Relaxed structures from a DFT study of the recoil ejection of N from the surface of bare TiN(100)

They can include metastable forms, forms that only their symmetry keeps from distorting, and reference structures, such as a clean host or a free molecule. Many lattices were held, and may come from another functional. Learned potentials proposed many of the starting structures, and made any amorphous part.

A slab (32 N and 32 Ti atoms), relaxed in r2SCAN with the first 32 atoms held:
64
Lattice="8.4487 0 0 0 8.4487 0 0 0 20.4" pbc="T T F"
N 0 0 2
Ti 2.112 0 2
N 4.224 0 2
Ti 6.337 0 2
Ti 0 2.112 2
N 2.112 2.112 2
Ti 4.224 2.112 2
N 6.337 2.112 2
N 0 4.224 2
Ti 2.112 4.224 2
N 4.224 4.224 2
Ti 6.337 4.224 2
Ti 0 6.337 2
N 2.112 6.337 2
Ti 4.224 6.337 2
N 6.337 6.337 2
Ti 0 0 4.112
N 2.112 0 4.112
Ti 4.224 0 4.112
N 6.337 0 4.112
N 0 2.112 4.112
Ti 2.112 2.112 4.112
N 4.224 2.112 4.112
Ti 6.337 2.112 4.112
Ti 0 4.224 4.112
N 2.112 4.224 4.112
Ti 4.224 4.224 4.112
N 6.337 4.224 4.112
N 0 6.337 4.112
Ti 2.112 6.337 4.112
N 4.224 6.337 4.112
Ti 6.337 6.337 4.112
N 0 0 6.264
Ti 2.113 0 6.294
N 4.224 0 6.264
Ti 6.335 0.001 6.293
Ti 0.001 2.114 6.293
N 2.112 2.112 6.264
Ti 4.223 2.114 6.294
N 6.337 2.112 6.264
N 0 4.224 6.264
Ti 2.113 4.223 6.294
N 4.225 4.224 6.264
Ti 6.336 4.224 6.294
Ti 0.001 6.335 6.293
N 2.112 6.336 6.264
Ti 4.224 6.335 6.293
N 6.337 6.337 6.263
Ti 8.447 0 8.309
Ti 2.112 2.11 8.309
Ti 6.337 2.111 8.309
Ti 4.226 4.225 8.31
Ti 8.448 4.224 8.309
Ti 2.111 6.338 8.309
Ti 6.338 6.338 8.309
Ti 4.226 8.448 8.309
N 2.112 0 8.467
N 6.336 0 8.469
N 0 2.112 8.466
N 4.224 2.112 8.466
N 2.112 4.224 8.466
N 6.336 4.224 8.469
N 0 6.336 8.468
N 4.224 6.336 8.466
